Relaxed structures from a DFT study of Mo2B (I4/mcm)

They can include metastable forms and reference structures, such as a clean host or a free molecule. Learned potentials proposed many of the starting structures, and made any amorphous part.

A crystal (Mo2B), relaxed in rev-vdW-DF2:
{"group": "I4/mcm", "cell": {"a": 5.533, "c": 4.762}, "sites": [["B", "4a", 0, 0, 0.25], ["Mo", "8h", 0.1694, 0.3306, 0.5]]}
